Relaxed surfaces of V3Sc3Cr2Co4O16 (P21)

Miller indices refer to the conventional cell with roughly a = 8.5 Å, b = 8.5 Å, c = 8.5 Å, beta = 89.6°. A slab's termination, or an adsorbate's site, needn't be the most stable one. Unless it was free, the lattice is the bulk crystal's, which may come from another functional.

A (100) slab (16 Co, 8 Cr, 64 O, 12 Sc and 12 V atoms), relaxed in r2SCAN:
112
Lattice="8.475 0 0 0 8.4901 0 0 0 31.834" pbc="T T F"
Co 4.27 6.359 8.158
O 3.334 1.118 8.362
Sc 3.073 3.092 8.477
O 5.138 3.154 8.451
O 2.889 5.238 8.457
Sc 5.351 1.175 8.579
O 1.063 3.441 8.648
O 7.497 5.538 8.566
O 0.923 7.33 8.609
O 5.561 7.538 8.614
O 7.389 0.823 8.703
Cr 0.927 5.354 8.674
V 7.574 7.384 8.835
Co 2.182 0.028 9.448
Co 6.323 4.28 9.469
O 3.037 3.263 10.522
O 5.456 0.974 10.626
V 7.534 1.026 10.59
O 1.014 1.2 10.633
O 7.515 3.068 10.614
Cr 1.03 3.2 10.571
O 1.074 5.218 10.576
Sc 3.194 5.35 10.62
V 5.319 7.472 10.705
O 7.35 7.481 10.689
O 5.279 5.462 10.795
O 3.307 7.466 10.758
Co 4.232 2.171 11.66
Co 0.032 6.35 11.798
O 7.541 1.096 12.605
O 1.002 3.089 12.6
V 1.075 1.093 12.667
Sc 7.366 3.194 12.668
O 3.268 5.467 12.697
O 5.194 7.351 12.717
V 3.206 7.522 12.736
O 3.079 1.059 12.793
O 5.29 3.357 12.833
O 7.265 5.283 12.845
Cr 5.258 5.351 12.778
O 1.201 7.58 12.787
Co 6.371 0.03 13.801
Co 2.102 4.274 13.773
O 1.143 1.096 14.707
O 3.172 7.606 14.739
V 3.19 1.107 14.771
O 5.227 1.234 14.84
O 3.279 3.096 14.834
Cr 5.265 3.222 14.826
O 7.251 3.252 14.786
O 5.276 5.215 14.767
Sc 7.359 5.324 14.931
Sc 1.078 7.519 14.923
O 0.986 5.403 14.993
O 7.456 7.429 15.042
Co 8.464 2.169 15.902
Co 4.227 6.418 15.932
O 3.218 1.158 16.792
O 5.223 3.184 16.841
Sc 5.315 1.068 16.911
Sc 3.122 3.263 16.903
O 3.014 5.335 17.048
Cr 1.027 5.365 17.008
O 7.516 5.491 17
O 0.99 7.353 16.994
O 7.41 0.982 17.095
O 1.038 3.372 17.067
O 5.38 7.491 17.127
V 7.427 7.48 17.063
Co 2.133 0.067 18.033
Co 6.339 4.313 18.061
O 5.438 1.007 19.047
O 3.027 3.304 18.989
O 1.052 5.23 19.001
O 7.317 7.528 19.041
V 7.443 1.065 19.098
O 0.956 1.236 19.117
O 7.506 3.12 19.137
Cr 1.021 3.236 19.056
Sc 3.129 5.393 19.166
O 5.24 5.498 19.234
O 3.303 7.491 19.229
V 5.312 7.494 19.167
Co 4.27 2.237 20.036
Co 8.469 6.416 20.174
O 1.042 3.125 21.039
V 1.081 1.115 21.129
O 3.112 1.106 21.145
O 7.545 1.121 21.076
Sc 7.432 3.237 21.214
O 3.278 5.519 21.22
O 5.252 7.387 21.201
O 1.218 7.613 21.208
V 3.297 7.561 21.244
O 5.311 3.369 21.258
O 7.274 5.324 21.312
Cr 5.268 5.387 21.263
Co 6.42 0.069 22.386
Co 2.086 4.307 22.365
V 3.337 1.203 22.999
O 3.151 7.764 23.131
O 1.323 1.049 23.22
O 5.16 1.257 23.225
Cr 5.165 3.233 23.16
O 5.301 5.146 23.186
O 3.259 3.049 23.268
Sc 1.114 7.412 23.255
O 7.127 3.349 23.377
O 0.9 5.433 23.383
Sc 7.311 5.496 23.357
O 7.571 7.469 23.472
Co 0.033 2.228 23.676

A (100) slab (16 Co, 8 Cr, 64 O, 12 Sc and 12 V atoms), relaxed in r2SCAN with the first 56 atoms held:
112
Lattice="8.475 0 0 0 8.4901 0 0 0 30.8836" pbc="T T F"
O 1.152 1.092 11.644
O 3.18 7.607 11.646
V 3.195 1.11 11.695
Cr 5.271 3.221 11.743
O 7.262 3.256 11.711
O 5.289 5.214 11.672
O 5.231 1.235 11.764
O 3.285 3.096 11.755
Sc 7.369 5.332 11.834
Sc 1.083 7.514 11.822
O 0.991 5.399 11.912
O 7.464 7.431 11.955
Co 8.474 2.168 12.832
Co 4.236 6.419 12.832
O 3.226 1.157 13.709
Sc 5.321 1.073 13.843
O 5.229 3.188 13.753
Sc 3.131 3.255 13.831
Cr 1.034 5.366 13.922
O 7.522 5.491 13.909
O 0.994 7.352 13.901
O 7.417 0.98 14.018
O 1.051 3.373 13.992
O 3.025 5.331 13.954
O 5.389 7.495 14.02
V 7.432 7.477 13.97
Co 2.13 0.077 14.945
Co 6.343 4.314 14.966
O 3.042 3.303 15.923
O 1.068 5.239 15.917
O 5.439 1.027 15.981
V 7.457 1.074 16.011
O 0.976 1.249 16.036
O 7.521 3.119 16.016
Cr 1.033 3.24 15.976
O 7.319 7.533 15.952
Sc 3.148 5.393 16.053
O 3.317 7.504 16.126
V 5.324 7.513 16.064
O 5.252 5.499 16.153
Co 4.239 2.211 17.05
Co 0.002 6.424 17.082
O 7.554 1.131 18.006
O 1.015 3.136 17.978
V 1.086 1.122 18.068
Sc 7.386 3.242 18.078
O 3.283 5.517 18.115
O 5.213 7.386 18.096
V 3.219 7.562 18.12
O 3.082 1.102 18.18
O 5.306 3.396 18.214
O 7.279 5.332 18.208
Cr 5.271 5.396 18.155
O 1.201 7.608 18.15
Co 6.368 0.069 19.186
Co 2.105 4.322 19.165
O 3.062 3.326 7.51
O 7.661 2.835 7.589
O 1.156 5.125 7.575
Sc 3.174 5.349 7.622
O 7.374 7.581 7.607
O 5.482 0.908 7.68
Cr 1.161 3.2 7.71
O 5.265 5.663 7.72
V 7.453 0.962 7.791
O 1.033 1.189 7.826
O 3.428 7.453 7.802
V 5.455 7.542 7.865
Co 4.259 2.2 8.47
Co 0.073 6.367 8.533
V 1.185 1.116 9.618
O 7.59 1.106 9.649
O 1.04 3.13 9.62
Sc 7.375 3.275 9.553
V 3.216 7.556 9.632
O 3.142 1.072 9.689
O 5.313 3.385 9.734
O 7.299 5.327 9.745
Cr 5.294 5.375 9.677
O 3.314 5.507 9.652
O 5.245 7.402 9.73
O 1.244 7.604 9.718
Co 2.156 4.328 10.726
Co 6.405 0.065 10.801
O 1.173 1.153 20.118
O 5.272 5.26 20.137
O 3.179 7.656 20.101
V 3.18 1.163 20.199
O 5.202 1.273 20.233
Cr 5.256 3.267 20.192
O 7.251 3.282 20.165
O 3.269 3.166 20.26
Sc 7.338 5.365 20.319
Sc 1.08 7.57 20.259
O 0.986 5.448 20.353
O 7.481 7.454 20.358
Co 8.474 2.215 21.404
Co 4.224 6.476 21.39
Sc 5.401 1.09 22.247
O 5.177 3.159 22.245
Sc 3.081 3.388 22.282
Cr 1.107 5.361 22.266
V 7.381 7.572 22.337
O 3.354 1.317 22.362
O 1.097 3.457 22.404
O 3.008 5.373 22.409
O 0.919 7.321 22.409
O 5.498 7.56 22.392
O 7.414 0.954 22.451
O 7.635 5.582 22.477
Co 2.183 0.043 22.788
Co 6.42 4.308 22.837

A (001) slab (16 Co, 8 Cr, 64 O, 12 Sc and 12 V atoms), relaxed in r2SCAN:
112
Lattice="8.4674 0 0 0 8.475 0 0 0 31.8479" pbc="T T F"
Co 2.018 2.105 8.14
O 0.74 3.335 8.396
O 1.302 7.436 8.366
O 7.284 1.226 8.547
O 5.313 3.027 8.465
Sc 0.943 5.439 8.514
O 3.061 5.481 8.462
O 5.033 7.716 8.483
O 3.305 0.95 8.645
V 5.366 1.134 8.633
V 3.174 7.34 8.574
V 7.184 3.13 8.671
O 7.396 5.087 8.656
Co 0.076 0.039 9.438
Co 4.166 4.243 9.47
O 0.937 5.228 10.54
Sc 5.335 7.342 10.519
O 3.223 7.506 10.511
Cr 3.19 1.025 10.65
O 5.19 1.01 10.56
Sc 1.064 3.112 10.571
O 7.417 3.243 10.551
Cr 7.387 5.248 10.595
O 7.403 7.253 10.603
O 3.141 3.04 10.706
O 5.392 5.279 10.732
O 1.197 1.038 10.769
Co 2.157 6.331 11.703
Co 6.353 2.099 11.754
O 3.119 1.07 12.629
O 7.334 5.293 12.6
O 5.411 7.282 12.638
Cr 1.12 1.037 12.747
O 1.14 3.033 12.667
Cr 5.349 5.277 12.735
Sc 7.507 7.366 12.693
O 7.587 0.985 12.801
Sc 3.236 3.157 12.775
O 5.304 3.292 12.891
O 3.349 5.256 12.872
O 1.114 7.522 12.869
Co 0.035 4.234 13.793
Co 4.305 8.461 13.775
O 1.109 0.998 14.737
O 5.306 5.223 14.735
O 7.633 7.459 14.804
Sc 7.499 1.075 14.913
V 5.329 3.228 14.924
O 3.332 3.323 14.884
V 3.28 5.328 14.887
O 1.232 5.386 14.869
O 3.165 7.321 14.895
V 1.179 7.433 14.855
O 5.361 1.204 14.959
O 7.326 3.178 15
Co 2.156 2.132 15.949
Co 6.408 6.369 15.899
O 1.238 7.416 16.848
Sc 1.066 5.312 16.935
O 3.203 5.441 16.889
V 3.236 7.466 16.924
V 5.285 1.091 16.961
O 7.332 1.149 16.979
O 5.4 3.083 16.953
O 0.932 3.222 17.044
V 7.386 3.195 16.993
O 5.232 7.561 16.964
O 3.259 0.986 17.112
O 7.456 5.235 17.111
Co 4.26 4.223 18.073
Co 0.062 8.472 18.055
O 5.216 1.019 18.976
O 7.451 3.285 18.978
O 0.978 5.222 19.047
O 3.26 7.53 18.957
Cr 3.215 1.039 19.113
Cr 7.444 5.275 19.101
Sc 5.329 7.394 19.073
O 1.231 1.055 19.248
O 3.153 3.045 19.209
Sc 1.058 3.129 19.155
O 5.446 5.308 19.219
O 7.425 7.271 19.181
Co 6.407 2.093 20.145
Co 2.212 6.336 20.094
O 3.172 1.041 21.116
O 7.368 5.275 21.079
O 5.424 7.278 21.142
O 1.161 3.016 21.245
Cr 5.374 5.262 21.198
Cr 1.178 1.011 21.253
O 7.628 0.991 21.308
Sc 3.23 3.104 21.329
O 5.342 3.268 21.337
O 3.375 5.248 21.288
Sc 7.501 7.349 21.277
O 1.148 7.481 21.297
Co 4.398 0.005 22.378
Co 0.021 4.277 22.409
O 1.169 0.849 23.192
O 5.259 5.188 23.203
V 3.199 5.372 23.215
V 1.381 7.368 23.177
Sc 7.622 1.202 23.334
V 5.391 3.103 23.274
O 1.28 5.464 23.301
O 5.504 1.244 23.386
O 3.532 3.479 23.365
O 3.251 7.264 23.383
O 7.263 3.198 23.482
O 7.825 7.572 23.451
Co 6.547 6.343 23.708

A (010) slab (16 Co, 8 Cr, 64 O, 12 Sc and 12 V atoms), relaxed in r2SCAN with the first 58 atoms held:
112
Lattice="8.4674 0 0 -0.0486 8.49 0 0 0 31.8249" pbc="T T F"
Co 6.309 4.253 11.662
Co 2.065 8.474 11.688
O 1.103 3.214 12.582
O 3.061 5.253 12.599
O 5.305 7.467 12.639
O 7.276 0.924 12.737
Sc 3.203 3.164 12.705
Sc 0.968 5.289 12.688
V 5.282 1.007 12.776
O 5.266 3.052 12.841
O 7.359 5.436 12.842
O 0.835 7.387 12.783
V 7.287 7.422 12.752
O 3.288 1.053 12.874
Co -0.012 2.119 13.793
Co 4.181 6.351 13.796
O 5.257 1.182 14.77
O 3.304 3.058 14.81
Cr 5.305 3.173 14.828
O 7.289 3.318 14.846
Cr 7.347 5.311 14.828
O 0.89 5.356 14.786
O 7.357 7.297 14.788
V 3.226 1.044 14.881
O 1.182 1.05 14.946
O 5.353 5.173 14.863
Sc 0.968 7.471 14.878
O 3.106 7.529 14.996
Co 6.354 0.016 15.925
Co 2.11 4.237 15.9
O 5.358 3.237 16.836
O 7.316 5.276 16.819
O 3.114 1.023 16.876
Sc 7.451 3.201 16.926
Sc 5.216 5.326 16.943
V 1.132 1.068 16.989
O 7.584 1.103 17.021
V 3.136 7.483 17.014
O 1.143 7.566 16.974
O 1.059 3.054 17.08
O 3.153 5.438 17.078
O 5.131 7.437 17.111
Co 4.238 2.139 18.034
Co -0.037 6.371 18.031
O 1.062 1.193 19.026
O 7.529 3.134 19.023
O 5.115 5.432 19.047
O 3.162 7.308 19.008
Sc 7.451 1.019 19.115
Cr 1.071 3.179 19.066
O 3.066 3.317 19.1
O 1.13 5.172 19.084
Cr 3.114 5.317 19.065
V 5.193 7.446 19.118
O 5.313 0.961 19.234
O 7.237 7.44 19.184
Co 6.309 4.253 20.137
Co 2.065 8.474 20.163
Co 6.366 0.045 8.109
O 7.241 5.293 8.34
O 7.761 1.145 8.427
O 5.465 3.242 8.397
O 3.096 0.938 8.485
Sc 7.519 3.331 8.476
Sc 5.198 5.222 8.52
O 4.98 7.385 8.498
O 1.163 7.583 8.547
O 1.059 2.975 8.646
V 1.275 1.056 8.684
O 3.188 5.558 8.667
V 2.99 7.478 8.73
Co 4.275 2.161 9.439
Co 8.403 6.359 9.438
O 7.539 3.143 10.523
Sc 7.392 1.042 10.612
O 1.065 1.18 10.556
Cr 1.087 3.208 10.567
O 3.088 3.309 10.619
O 1.124 5.187 10.604
Cr 3.12 5.291 10.585
O 5.131 5.417 10.561
O 3.186 7.321 10.603
V 5.217 7.438 10.612
O 7.227 7.45 10.704
O 5.305 0.971 10.774
O 1.092 3.224 21.047
O 3.062 5.267 21.042
O 5.255 7.469 21.15
O 7.293 0.978 21.225
Sc 3.176 3.192 21.183
Sc 0.975 5.309 21.173
O 0.799 7.408 21.248
V 7.201 7.448 21.249
V 5.32 0.969 21.289
O 3.306 1.071 21.256
O 5.263 3.006 21.29
O 7.357 5.415 21.289
Co 0.002 2.192 22.398
Co 4.139 6.278 22.387
V 3.267 0.926 23.147
O 7.38 7.274 23.132
Cr 5.352 3.201 23.198
Cr 7.262 5.289 23.191
O 1.396 1.106 23.337
O 5.101 1.212 23.269
O 3.365 3.029 23.304
O 7.249 3.359 23.317
O 5.376 5.112 23.288
Sc 0.928 7.603 23.264
O 3.031 7.58 23.317
O 0.801 5.492 23.357
Co 2.097 4.271 23.691

A (11-1) slab (24 Co, 12 Cr, 96 O, 18 Sc and 18 V atoms), relaxed in r2SCAN with the first 68 atoms held:
168
Lattice="11.9801 0 0 5.9611 10.4103 0 0 0 29.5729" pbc="T T F"
Co 2.996 0.003 11.729
Co 6.009 5.216 11.727
Co 11.994 5.193 11.75
Co 14.971 10.386 11.719
Cr 5.97 1.735 12.343
Cr 11.959 1.74 12.339
V 15.039 6.908 12.335
Sc 9.041 6.89 12.353
Co 6.005 8.676 12.935
Co 3.001 3.458 12.972
Co 9.001 3.466 12.95
Co 11.982 8.665 12.954
O 5.94 0.141 13.54
O 11.95 0.143 13.544
O 7.356 2.534 13.529
O 13.641 7.777 13.548
O 10.57 2.441 13.578
O 4.584 2.453 13.593
O 13.343 2.531 13.564
O 3.09 5.349 13.603
O 16.372 7.753 13.562
O 6.018 5.31 13.707
O 8.972 5.298 13.686
O 11.9 5.258 13.72
O 10.4 7.742 13.717
O 7.613 7.766 13.688
O 9.053 10.342 13.705
O 15.064 10.333 13.689
Sc 7.526 0.83 14.713
V 15.051 8.647 14.745
Sc 1.538 0.812 14.753
Cr 4.526 0.828 14.758
Cr 10.516 0.833 14.755
Sc 5.959 3.485 14.783
Sc 11.927 3.454 14.802
V 4.539 6.124 14.775
V 7.482 6.113 14.823
V 10.453 6.099 14.844
Sc 13.476 6.129 14.802
V 9.019 8.642 14.842
O 5.984 1.68 15.848
O 9.065 1.601 15.916
O 11.947 1.662 15.864
O 8.972 6.9 15.897
O 15.083 6.992 15.855
O 13.649 9.514 15.905
O 10.412 9.611 15.905
O 16.442 9.611 15.887
O 3.098 1.546 15.968
O 13.355 4.398 16.018
O 4.596 4.476 15.986
O 7.376 4.473 15.993
O 10.568 4.486 16.004
O 5.968 6.787 16.011
O 11.943 6.801 16.05
O 7.679 9.536 16.022
Co 3.026 3.442 16.604
Co 8.991 3.469 16.614
Co 6.009 8.659 16.635
Co 12.004 8.683 16.612
Cr 5.975 5.206 17.224
Cr 11.965 5.202 17.228
V 9.055 10.374 17.22
Sc 15.037 10.356 17.238
Co 6.039 1.732 17.82
Co 12.016 1.722 17.839
Co 14.996 6.932 17.835
Co 8.997 6.924 17.858
V 8.995 3.433 7.548
Cr 11.868 8.644 7.523
Co 3.003 0.044 8.528
Co 5.951 5.188 8.49
Co 14.954 10.389 8.533
O 7.628 4.314 8.581
O 10.345 4.266 8.636
Co 11.975 5.182 8.616
O 11.906 7.059 8.643
O 10.52 9.374 8.641
O 13.298 9.54 8.605
O 9.059 1.887 8.702
O 7.429 9.536 8.708
O 2.99 1.832 8.845
O 5.873 6.956 8.806
O 9.101 6.84 8.896
O 16.417 9.406 8.854
O 5.85 1.835 8.96
O 12.045 1.908 8.965
O 4.418 4.284 8.95
O 13.559 4.346 8.994
O 15.029 6.797 8.96
Sc 7.476 7.784 9.702
Sc 17.931 10.403 9.801
Sc 5.906 0.047 9.926
V 1.546 2.624 9.902
V 4.374 2.642 9.879
V 10.551 2.63 9.935
V 3.023 5.206 9.872
V 9.035 5.223 9.867
Cr 4.513 7.778 9.883
Cr 10.463 7.774 9.902
Sc 13.521 7.797 9.914
Sc 7.428 2.677 9.959
O 2.992 3.499 11.02
O 9.083 3.518 10.962
O 7.669 6.022 11.047
O 10.464 6.144 11.013
O 5.979 8.627 10.961
O 11.93 8.636 10.973
O 7.357 0.941 11.13
O 1.407 1.043 11.131
O 4.547 1.044 11.131
O 10.595 1.011 11.116
O 11.961 3.324 11.136
O 4.371 6.124 11.122
O 9.053 8.536 11.051
O 15.044 8.506 11.106
O 5.893 3.334 11.167
O 13.669 6.09 11.159
O 1.709 0.843 18.426
O 4.45 0.752 18.435
O 5.95 3.61 18.417
O 11.941 3.591 18.401
O 10.592 5.912 18.448
O 7.344 6.001 18.437
O 13.361 5.993 18.418
O 7.657 0.801 18.532
O 4.57 5.9 18.464
O 9.087 8.815 18.465
O 10.469 0.748 18.565
O 9.047 3.349 18.587
O 3.102 3.366 18.587
O 5.93 8.71 18.632
O 11.953 8.738 18.588
O 14.963 8.78 18.572
V 3.134 1.662 19.561
Cr 4.561 4.296 19.592
Cr 10.485 4.293 19.642
Sc 13.448 4.32 19.572
Sc 7.537 9.569 19.639
Sc 5.952 6.869 19.689
V 10.54 9.537 19.732
V 16.429 9.601 19.746
V 9.069 1.664 19.772
Sc 7.562 4.262 19.768
Sc 11.93 6.932 19.776
V 13.442 9.549 19.754
O 3.168 0.053 20.615
O 11.982 5.102 20.645
O 10.471 2.61 20.652
O 5.924 5.115 20.675
O 9.124 5.15 20.71
O 10.412 7.978 20.704
O 11.947 10.323 20.704
O 14.942 10.377 20.699
O 7.71 2.522 20.824
O 4.506 2.641 20.809
O 13.446 7.911 20.75
O 1.785 2.544 20.941
O 3.095 5.001 20.931
O 4.553 7.912 20.94
Co 6.155 1.688 21.039
Co 12.012 1.781 21.036
Co 8.956 6.905 21.043
Co 14.945 6.966 21.041
O 7.357 7.906 20.999
O 6.018 10.324 20.956
Sc 3.18 3.394 21.96
Cr 5.998 8.753 22.051

A (100) slab with CO added as an adsorbate (1 C, 8 Co, 4 Cr, 33 O, 6 Sc and 6 V atoms), relaxed in r2SCAN with the first 29 atoms held:
58
Lattice="8.475 0 0 0 8.4901 0 0 0 23.3667" pbc="T T F"
Co 4.246 6.364 6.931
O 3.324 1.117 7.11
Sc 3.064 3.097 7.215
O 5.136 3.141 7.221
O 2.874 5.234 7.21
Sc 5.34 1.159 7.321
O 7.484 5.549 7.322
O 7.377 0.799 7.426
O 1.048 3.438 7.389
Cr 0.918 5.354 7.426
O 0.928 7.325 7.359
O 5.535 7.52 7.447
V 7.576 7.388 7.59
Co 2.196 0.003 8.2
Co 6.318 4.278 8.234
V 7.522 1.02 9.341
Cr 1.021 3.197 9.316
O 3.021 3.266 9.253
O 1.056 5.206 9.326
O 5.463 0.954 9.363
O 1.005 1.182 9.373
O 7.506 3.067 9.394
Sc 3.175 5.353 9.406
O 7.355 7.478 9.446
O 5.264 5.448 9.544
V 5.315 7.449 9.496
O 3.286 7.452 9.54
Co 4.265 2.194 10.307
Co 0.028 6.344 10.56
O 7.515 1.095 11.345
O 1.014 3.099 11.347
V 1.061 1.107 11.36
O 3.11 1.065 11.412
Sc 7.406 3.182 11.447
O 5.289 3.334 11.532
O 3.275 5.477 11.474
O 5.232 7.351 11.495
V 3.274 7.525 11.527
O 1.222 7.596 11.496
Cr 5.264 5.339 11.555
O 7.262 5.271 11.609
Co 2.111 4.286 12.621
Co 6.411 0.023 12.654
O 1.223 1.08 13.33
V 3.304 1.167 13.268
Cr 5.187 3.158 13.429
O 5.144 1.198 13.483
O 3.256 2.999 13.546
O 5.322 5.07 13.484
Sc 1.071 7.417 13.541
O 3.106 7.777 13.46
O 7.183 3.226 13.573
O 0.923 5.418 13.627
Sc 7.334 5.401 13.647
O 7.537 7.393 13.737
Co 8.396 2.019 14.388
C 8.192 1.444 16.039
O 8.013 1.048 17.106

A (100) slab with CO added as an adsorbate (1 C, 8 Co, 4 Cr, 33 O, 6 Sc and 6 V atoms), relaxed in r2SCAN with the first 29 atoms held:
58
Lattice="8.475 0 0 0 8.4901 0 0 0 23.3667" pbc="T T F"
Co 4.246 6.364 6.931
O 3.324 1.117 7.11
Sc 3.064 3.097 7.215
O 5.136 3.141 7.221
O 2.874 5.234 7.21
Sc 5.34 1.159 7.321
O 7.484 5.549 7.322
O 7.377 0.799 7.426
O 1.048 3.438 7.389
Cr 0.918 5.354 7.426
O 0.928 7.325 7.359
O 5.535 7.52 7.447
V 7.576 7.388 7.59
Co 2.196 0.003 8.2
Co 6.318 4.278 8.234
V 7.522 1.02 9.341
Cr 1.021 3.197 9.316
O 3.021 3.266 9.253
O 1.056 5.206 9.326
O 5.463 0.954 9.363
O 1.005 1.182 9.373
O 7.506 3.067 9.394
Sc 3.175 5.353 9.406
O 7.355 7.478 9.446
O 5.264 5.448 9.544
V 5.315 7.449 9.496
O 3.286 7.452 9.54
Co 4.265 2.194 10.307
Co 0.028 6.344 10.56
O 7.525 1.082 11.329
O 1.012 3.087 11.325
V 1.073 1.094 11.368
O 3.112 1.053 11.4
Sc 7.373 3.178 11.455
O 3.266 5.47 11.472
O 5.242 7.351 11.492
V 3.286 7.514 11.522
O 1.225 7.586 11.502
O 5.284 3.324 11.575
Cr 5.253 5.323 11.556
O 7.257 5.27 11.603
Co 2.075 4.259 12.616
Co 6.426 0.046 12.664
V 3.332 1.155 13.246
O 1.305 1.018 13.426
O 3.143 7.738 13.433
O 5.154 1.217 13.489
O 3.233 2.993 13.517
O 5.295 5.124 13.487
Sc 1.111 7.386 13.543
Cr 5.163 3.207 13.564
O 7.141 3.318 13.646
O 0.909 5.405 13.641
Sc 7.319 5.452 13.627
O 7.568 7.432 13.751
Co 0.023 2.178 13.945
C 5.033 3.208 15.618
O 4.931 3.222 16.742

A (100) slab (8 Co, 4 Cr, 32 O, 6 Sc and 6 V atoms), relaxed in r2SCAN with the first 29 atoms held:
56
Lattice="8.475 0 0 0 8.4901 0 0 0 23.3667" pbc="T T F"
Co 4.246 6.364 6.931
O 3.324 1.117 7.11
Sc 3.064 3.097 7.215
O 5.136 3.141 7.221
O 2.874 5.234 7.21
Sc 5.34 1.159 7.321
O 7.484 5.549 7.322
O 7.377 0.799 7.426
O 1.048 3.438 7.389
Cr 0.918 5.354 7.426
O 0.928 7.325 7.359
O 5.535 7.52 7.447
V 7.576 7.388 7.59
Co 2.196 0.003 8.2
Co 6.318 4.278 8.234
V 7.522 1.02 9.341
Cr 1.021 3.197 9.316
O 3.021 3.266 9.253
O 1.056 5.206 9.326
O 5.463 0.954 9.363
O 1.005 1.182 9.373
O 7.506 3.067 9.394
Sc 3.175 5.353 9.406
O 7.355 7.478 9.446
O 5.264 5.448 9.544
V 5.315 7.449 9.496
O 3.286 7.452 9.54
Co 4.265 2.194 10.307
Co 0.028 6.344 10.56
O 7.522 1.089 11.327
O 1.026 3.092 11.324
V 1.076 1.092 11.37
O 3.118 1.06 11.42
Sc 7.411 3.187 11.46
O 5.292 3.332 11.542
O 3.266 5.471 11.473
O 5.241 7.355 11.495
V 3.283 7.518 11.526
O 1.226 7.585 11.503
Cr 5.256 5.34 11.55
O 7.257 5.274 11.614
Co 2.077 4.256 12.636
Co 6.435 0.045 12.665
V 3.34 1.147 13.275
O 1.291 1.018 13.413
Cr 5.154 3.185 13.442
O 3.138 7.743 13.447
O 5.167 1.213 13.504
O 3.243 2.985 13.547
O 5.284 5.101 13.478
Sc 1.101 7.379 13.544
O 0.897 5.396 13.645
O 7.108 3.304 13.658
Sc 7.299 5.441 13.652
O 7.56 7.422 13.758
Co 8.469 2.161 13.931

A (100) slab (8 Co, 4 Cr, 32 O, 6 Sc and 6 V atoms), relaxed in HSE06+D4 with the first 29 atoms held:
56
Lattice="8.475 0 0 0 8.4901 0 0 0 23.3667" pbc="T T F"
Co 4.246 6.364 6.931
O 3.324 1.117 7.11
Sc 3.064 3.097 7.215
O 5.136 3.141 7.221
O 2.874 5.234 7.21
Sc 5.34 1.159 7.321
O 7.484 5.549 7.322
O 7.377 0.799 7.426
O 1.048 3.438 7.389
Cr 0.918 5.354 7.426
O 0.928 7.325 7.359
O 5.535 7.52 7.447
V 7.576 7.388 7.59
Co 2.196 0.003 8.2
Co 6.318 4.278 8.234
V 7.522 1.02 9.341
Cr 1.021 3.197 9.316
O 3.021 3.266 9.253
O 1.056 5.206 9.326
O 5.463 0.954 9.363
O 1.005 1.182 9.373
O 7.506 3.067 9.394
Sc 3.175 5.353 9.406
O 7.355 7.478 9.446
O 5.264 5.448 9.544
V 5.315 7.449 9.496
O 3.286 7.452 9.54
Co 4.265 2.194 10.307
Co 0.028 6.344 10.56
O 7.541 1.108 11.316
O 1.016 3.091 11.315
V 1.098 1.103 11.373
Sc 7.405 3.185 11.441
O 3.138 1.045 11.472
O 5.3 3.345 11.535
Cr 5.251 5.338 11.539
O 3.262 5.458 11.461
O 5.209 7.346 11.471
V 3.252 7.491 11.512
O 1.233 7.59 11.517
O 7.247 5.268 11.597
Co 6.421 0.044 12.628
Co 2.086 4.254 12.641
V 3.333 1.131 13.309
O 1.282 1.038 13.389
Cr 5.173 3.198 13.432
O 5.158 1.245 13.475
O 5.29 5.117 13.459
O 3.129 7.831 13.526
O 3.248 2.935 13.583
O 7.11 3.336 13.628
O 0.898 5.435 13.621
Sc 7.302 5.445 13.617
Sc 1.076 7.412 13.551
O 7.56 7.423 13.734
Co 0.001 2.195 13.958
